Relaxed structures from a DFT study of the Si vacancy on Si/Zr-terminated CrB-type ZrSi(111)

They can include metastable forms and reference structures, such as a clean host or a free molecule. Learned potentials proposed many of the starting structures, and made any amorphous part.

A slab (Si31Zr32), relaxed in r2SCAN with the first 24 atoms held:
63
Lattice="10.635 0 0 2.6714 10.3072 0 0 0 24" pbc="T T F"
Si 2.589 1.374 6.5
Si 7.907 1.374 6.5
Si 3.925 6.527 6.5
Si 9.242 6.527 6.5
Zr 2.632 4.112 6.673
Zr 7.95 4.112 6.673
Zr 3.968 9.266 6.673
Zr 9.285 9.266 6.673
Zr 5.331 2.041 7.212
Zr 10.649 2.041 7.212
Zr 6.667 7.195 7.212
Zr 11.985 7.195 7.212
Si 5.375 4.78 7.385
Si 10.692 4.78 7.385
Si 6.71 9.933 7.385
Si 12.028 9.933 7.385
Si 3.925 3.784 9.071
Si 9.242 3.784 9.071
Si 5.261 8.938 9.071
Si 10.578 8.938 9.071
Zr 2.632 1.369 9.244
Zr 7.95 1.369 9.244
Zr 3.968 6.523 9.244
Zr 9.285 6.523 9.244
Zr 1.359 4.448 9.793
Zr 6.679 4.452 9.782
Zr 2.699 9.604 9.794
Zr 8.017 9.605 9.78
Si 5.379 2.039 9.947
Si 6.717 7.192 9.948
Si 12.034 7.195 9.949
Si 10.708 2.039 9.97
Si 3.916 1.042 11.623
Si 9.232 1.051 11.621
Si 5.255 6.197 11.626
Si 10.567 6.21 11.627
Zr 3.963 3.782 11.849
Zr 9.276 3.797 11.822
Zr 10.628 8.94 11.834
Zr 5.304 8.933 11.853
Zr 1.331 1.71 12.428
Zr 6.653 1.715 12.362
Zr 2.669 6.864 12.375
Zr 7.995 6.863 12.363
Si 1.344 4.433 12.521
Si 6.676 4.438 12.52
Si 2.697 9.595 12.542
Si 8.018 9.587 12.505
Zr 4.085 1.011 14.286
Zr 9.292 1.045 14.286
Si 10.594 3.458 14.349
Zr 5.342 6.193 14.323
Zr 10.651 6.2 14.315
Si 6.628 8.602 14.445
Si 11.951 8.61 14.429
Si 5.283 3.459 14.455
Zr 2.659 4.127 14.786
Zr 7.994 4.145 14.809
Zr 4.021 9.232 14.808
Zr 9.327 9.297 14.803
Si 6.766 1.649 15.167
Si 2.79 6.776 15.17
Si 8.091 6.808 15.172

A slab (Si31Zr32), relaxed in r2SCAN with the first 24 atoms held:
63
Lattice="10.635 0 0 2.6714 10.3072 0 0 0 24" pbc="T T F"
Si 2.589 1.374 6.5
Si 7.907 1.374 6.5
Si 3.925 6.527 6.5
Si 9.242 6.527 6.5
Zr 2.632 4.112 6.673
Zr 7.95 4.112 6.673
Zr 3.968 9.266 6.673
Zr 9.285 9.266 6.673
Zr 5.331 2.041 7.212
Zr 10.649 2.041 7.212
Zr 6.667 7.195 7.212
Zr 11.985 7.195 7.212
Si 5.375 4.78 7.385
Si 10.692 4.78 7.385
Si 6.71 9.933 7.385
Si 12.028 9.933 7.385
Si 3.925 3.784 9.071
Si 9.242 3.784 9.071
Si 5.261 8.938 9.071
Si 10.578 8.938 9.071
Zr 2.632 1.369 9.244
Zr 7.95 1.369 9.244
Zr 3.968 6.523 9.244
Zr 9.285 6.523 9.244
Zr 1.356 4.45 9.784
Zr 6.671 4.451 9.816
Zr 2.698 9.606 9.789
Zr 8.02 9.607 9.787
Si 6.716 7.194 9.95
Si 12.036 7.193 9.948
Si 5.396 2.039 9.972
Si 10.7 2.038 9.958
Si 3.93 1.044 11.611
Si 9.221 1.041 11.625
Si 5.255 6.204 11.638
Si 10.583 6.208 11.626
Zr 3.975 3.795 11.84
Zr 9.249 3.812 11.796
Zr 5.304 8.934 11.844
Zr 10.619 8.927 11.855
Zr 1.349 1.691 12.363
Zr 2.684 6.877 12.367
Zr 7.985 6.866 12.361
Zr 6.641 1.716 12.461
Si 1.409 4.444 12.501
Si 2.697 9.597 12.525
Si 8.015 9.59 12.52
Si 6.67 4.441 12.593
Si 10.612 3.349 14.057
Zr 4.034 1.03 14.243
Zr 9.36 1.015 14.281
Zr 5.329 6.218 14.334
Si 5.249 3.475 14.407
Zr 10.637 6.167 14.36
Si 6.622 8.623 14.408
Si 11.953 8.594 14.426
Zr 3.999 9.281 14.81
Zr 9.333 9.274 14.791
Zr 2.504 4.11 14.917
Zr 8.099 4.158 14.869
Si 2.797 6.797 15.149
Si 8.065 6.832 15.154
Si 10.549 3.943 16.241

A slab (Si31Zr32), relaxed in r2SCAN with the first 24 atoms held:
63
Lattice="10.635 0 0 2.6714 10.3072 0 0 0 24" pbc="T T F"
Si 2.589 1.374 6.5
Si 7.907 1.374 6.5
Si 3.925 6.527 6.5
Si 9.242 6.527 6.5
Zr 2.632 4.112 6.673
Zr 7.95 4.112 6.673
Zr 3.968 9.266 6.673
Zr 9.285 9.266 6.673
Zr 5.331 2.041 7.212
Zr 10.649 2.041 7.212
Zr 6.667 7.195 7.212
Zr 11.985 7.195 7.212
Si 5.375 4.78 7.385
Si 10.692 4.78 7.385
Si 6.71 9.933 7.385
Si 12.028 9.933 7.385
Si 3.925 3.784 9.071
Si 9.242 3.784 9.071
Si 5.261 8.938 9.071
Si 10.578 8.938 9.071
Zr 2.632 1.369 9.244
Zr 7.95 1.369 9.244
Zr 3.968 6.523 9.244
Zr 9.285 6.523 9.244
Zr 1.354 4.452 9.82
Zr 6.675 4.451 9.765
Zr 2.697 9.604 9.803
Zr 8.011 9.604 9.783
Si 5.378 2.037 9.947
Si 10.714 2.043 9.97
Si 6.712 7.19 9.953
Si 12.043 7.196 9.978
Si 3.909 1.026 11.629
Si 9.247 1.052 11.615
Si 5.247 6.202 11.637
Si 10.566 6.213 11.634
Zr 3.921 3.789 11.796
Zr 9.299 3.792 11.825
Zr 10.615 8.949 11.827
Zr 5.285 8.926 11.866
Zr 6.68 1.685 12.333
Zr 7.997 6.88 12.365
Zr 1.325 1.712 12.464
Si 6.732 4.445 12.457
Zr 2.659 6.872 12.459
Si 2.672 9.598 12.543
Si 8.01 9.592 12.516
Si 1.351 4.448 12.594
Si 5.295 3.336 13.984
Zr 4.047 1.005 14.334
Zr 9.248 1.05 14.279
Zr 10.626 6.209 14.307
Si 10.583 3.471 14.38
Zr 5.394 6.057 14.356
Si 6.621 8.558 14.447
Si 11.945 8.611 14.355
Zr 2.787 3.935 14.803
Zr 7.899 4.127 14.845
Zr 4.024 9.218 14.755
Zr 9.318 9.29 14.809
Si 6.719 1.659 15.213
Si 8.122 6.788 15.154
Si 5.253 3.717 16.232

A slab (Si31Zr32), relaxed in r2SCAN with the first 24 atoms held:
63
Lattice="10.635 0 0 2.6714 10.3072 0 0 0 24" pbc="T T F"
Si 2.589 1.374 6.5
Si 7.907 1.374 6.5
Si 3.925 6.527 6.5
Si 9.242 6.527 6.5
Zr 2.632 4.112 6.673
Zr 7.95 4.112 6.673
Zr 3.968 9.266 6.673
Zr 9.285 9.266 6.673
Zr 5.331 2.041 7.212
Zr 10.649 2.041 7.212
Zr 6.667 7.195 7.212
Zr 11.985 7.195 7.212
Si 5.375 4.78 7.385
Si 10.692 4.78 7.385
Si 6.71 9.933 7.385
Si 12.028 9.933 7.385
Si 3.925 3.784 9.071
Si 9.242 3.784 9.071
Si 5.261 8.938 9.071
Si 10.578 8.938 9.071
Zr 2.632 1.369 9.244
Zr 7.95 1.369 9.244
Zr 3.968 6.523 9.244
Zr 9.285 6.523 9.244
Zr 1.362 4.448 9.778
Zr 6.682 4.454 9.781
Zr 2.698 9.599 9.783
Zr 8.017 9.608 9.792
Si 10.697 2.034 9.949
Si 6.72 7.195 9.944
Si 12.033 7.189 9.949
Si 5.381 2.041 9.954
Si 9.235 1.041 11.634
Si 5.257 6.197 11.627
Si 10.562 6.192 11.628
Si 3.933 1.065 11.663
Zr 3.95 3.793 11.813
Zr 9.278 3.776 11.826
Zr 5.314 8.941 11.838
Zr 10.622 8.927 11.836
Zr 1.342 1.703 12.364
Zr 6.664 1.695 12.385
Zr 2.677 6.848 12.366
Zr 7.988 6.854 12.358
Si 1.337 4.425 12.506
Si 6.64 4.424 12.517
Si 2.698 9.581 12.515
Si 8.013 9.579 12.534
Zr 9.316 1.02 14.331
Zr 5.331 6.184 14.312
Zr 10.654 6.171 14.324
Zr 4.062 1.087 14.364
Si 10.556 3.448 14.447
Si 6.614 8.609 14.436
Si 11.945 8.585 14.434
Zr 2.589 4.146 14.791
Zr 7.888 4.052 14.787
Zr 9.336 9.244 14.825
Zr 4.009 9.282 14.806
Si 6.741 1.59 15.193
Si 1.436 1.659 15.175
Si 2.776 6.794 15.169
Si 8.066 6.753 15.168
